Relaxed surfaces of SnS2 (P-3)

Miller indices refer to the conventional cell with roughly a = 9.7 Å, c = 18.6 Å. A slab's termination, or an adsorbate's site, needn't be the most stable one. Unless it was free, the lattice is the bulk crystal's, which may come from another functional.

A (0001) slab (42 S and 21 Sn atoms), relaxed in r2SCAN+rVV10 with the first 21 atoms held:
63
Lattice="9.6743 0 0 -4.8371 8.3782 0 0 0 29.5153" pbc="T T F"
S 7.594 0.406 13.113
S 1.392 1.599 13.113
S 4.837 2.793 13.12
S -1.383 3.992 13.122
S 2.072 5.184 13.122
S 5.526 6.374 13.113
S -0.688 7.58 13.122
Sn 0 0 14.561
Sn 3.457 1.197 14.588
Sn 6.909 2.396 14.588
Sn 0.695 3.593 14.588
Sn 4.145 4.786 14.588
Sn -2.073 5.98 14.588
Sn 1.378 7.183 14.588
S -0.677 1.995 16.038
S 3.448 6.794 16.038
S -2.771 7.967 16.038
S 5.531 0.804 16.059
S 2.768 3.187 16.059
S 6.213 4.388 16.059
S 0 5.585 16.062
S 7.603 0.399 7.139
S 1.381 1.595 7.139
S 4.837 2.793 7.138
S -1.382 3.989 7.138
S 2.073 5.187 7.138
S 5.528 6.385 7.139
S -0.691 7.58 7.138
Sn 0 0 8.609
Sn 3.455 1.197 8.603
Sn 6.91 2.393 8.603
Sn 0.691 3.591 8.604
Sn 4.147 4.787 8.603
Sn -2.073 5.984 8.604
Sn 1.382 7.181 8.604
S 5.528 0.798 10.069
S -0.691 1.996 10.071
S 2.765 3.192 10.069
S 6.219 4.388 10.069
S 0 5.585 10.07
S 3.454 6.782 10.071
S -2.763 7.979 10.071
S 4.837 2.793 19.444
S 1.376 3.99 19.446
S -2.07 5.191 19.446
S 0.694 7.575 19.446
S 2.068 0.411 19.464
S 8.284 1.586 19.464
S 4.159 6.382 19.464
Sn 0 0 20.936
Sn 6.216 1.195 20.917
Sn 2.764 2.397 20.917
Sn -0.691 3.593 20.917
Sn 5.531 4.786 20.917
Sn 2.072 5.983 20.917
Sn -1.38 7.181 20.917
S 4.148 0.798 22.382
S 0.689 2.003 22.389
S 6.909 3.194 22.382
S 3.454 4.387 22.382
S 0 5.585 22.384
S -3.447 6.78 22.389
S 2.758 7.973 22.389

A (0001) slab (42 S and 21 Sn atoms), relaxed in r2SCAN+rVV10:
63
Lattice="9.6743 0 0 -4.8371 8.3782 0 0 0 29.8555" pbc="T T F"
S 7.594 0.406 7.14
S 1.392 1.599 7.14
S 4.837 2.793 7.147
S -1.383 3.992 7.149
S 2.072 5.184 7.149
S 5.526 6.374 7.14
S -0.688 7.58 7.149
Sn 0 0 8.588
Sn 3.457 1.197 8.615
Sn 6.909 2.396 8.615
Sn 0.695 3.593 8.615
Sn 4.145 4.786 8.615
Sn -2.073 5.98 8.615
Sn 1.378 7.183 8.615
S 5.531 0.804 10.086
S -0.677 1.995 10.065
S 2.768 3.187 10.086
S 6.213 4.388 10.086
S 0 5.585 10.088
S 3.448 6.794 10.065
S -2.771 7.967 10.065
S 2.074 0.418 13.469
S 8.275 1.587 13.469
S 4.837 2.793 13.453
S 1.378 3.992 13.457
S -2.068 5.189 13.457
S 4.162 6.373 13.469
S 0.691 7.575 13.457
Sn 0 0 14.928
Sn 6.213 1.195 14.928
Sn 2.765 2.4 14.928
Sn -0.695 3.595 14.928
Sn 5.533 4.783 14.928
Sn 2.072 5.978 14.928
Sn -1.376 7.183 14.928
S 4.146 0.803 16.399
S 0.675 2.005 16.387
S 6.906 3.189 16.399
S 3.46 4.386 16.399
S 0 5.585 16.402
S -3.438 6.791 16.387
S 2.763 7.96 16.387
S 7.608 0.411 19.791
S 1.39 1.584 19.791
S 4.837 2.793 19.767
S -1.376 3.99 19.77
S 2.069 5.192 19.77
S 5.514 6.383 19.791
S -0.694 7.575 19.77
Sn 3.459 1.195 21.241
Sn 6.91 2.398 21.241
Sn 0.692 3.593 21.241
Sn 4.142 4.785 21.241
Sn -2.072 5.983 21.241
Sn 1.38 7.181 21.241
Sn 0 0 21.268
S 5.525 0.798 22.706
S -0.689 2.005 22.715
S 2.765 3.194 22.706
S 6.221 4.386 22.706
S 0 5.585 22.708
S 3.446 6.779 22.715
S -2.757 7.973 22.715
